Relaxed structures from a DFT study of gaseous Fe(CO)4(SMe2); name: tetracarbonyl(dimethyl sulfide)iron

They can include metastable forms and fragments. An ion may have rearranged or come apart. Learned potentials proposed many of the starting structures.

The neutral form of Fe(CO)4(SMe2) (6 C, 1 Fe, 6 H, 4 O and 1 S atoms, singlet), relaxed in ωB97X-D3(BJ):
18
pbc="F F F"
Fe 0.447 -0.073 -1.204
C -0.683 1.298 -0.956
O -1.412 2.164 -0.754
C 0.664 0.377 -2.919
O 0.799 0.669 -4.016
C -0.164 -1.702 -1.667
O -0.562 -2.739 -1.954
C 2.21 0.118 -0.889
O 3.33 0.245 -0.677
C -1.562 -0.85 1.314
S 0.191 -0.673 0.98
C 0.553 0.754 2.003
H -1.71 -1.085 2.377
H -1.926 -1.684 0.7
H -2.105 0.065 1.042
H -0.063 1.614 1.706
H 1.613 0.998 1.855
H 0.379 0.502 3.058

The cation of Fe(CO)4(SMe2) (6 C, 1 Fe, 6 H, 4 O and 1 S atoms, charge +1, doublet), relaxed in ωB97X-D3(BJ):
18
pbc="F F F"
Fe 0.531 -0.175 -1.2
C -0.641 1.339 -1.249
O -1.344 2.222 -1.211
C 1.106 -0.168 -2.967
O 1.447 -0.155 -4.044
C -0.773 -1.435 -1.679
O -1.564 -2.177 -1.991
C 2.068 0.799 -0.745
O 2.987 1.403 -0.491
C -1.459 -1.014 1.364
S 0.284 -0.776 1
C 0.631 0.639 2.051
H -1.562 -1.18 2.445
H -1.8 -1.915 0.839
H -2.053 -0.143 1.056
H 0.045 1.516 1.745
H 1.705 0.858 1.99
H 0.389 0.364 3.086

The anion of Fe(CO)4(SMe2) (6 C, 1 Fe, 6 H, 4 O and 1 S atoms, charge -1, doublet), relaxed in ωB97X-D3(BJ):
18
pbc="F F F"
Fe -0.413 0.853 -1.952
C -1.368 1.564 -0.627
O -1.992 1.966 0.268
C -1.178 0.737 -3.563
O -1.683 0.606 -4.601
C -0.518 -0.847 -1.472
O -0.576 -1.961 -1.145
C 1.36 1.03 -1.881
O 2.518 1.085 -1.8
C -0.809 -0.912 2.339
S 0.87 -0.72 2.956
C 1.682 -0.213 1.433
H -1.197 0.042 1.955
H -1.433 -1.243 3.182
H -0.85 -1.666 1.54
H 1.65 -1.014 0.681
H 2.731 0.013 1.675
H 1.205 0.682 1.011
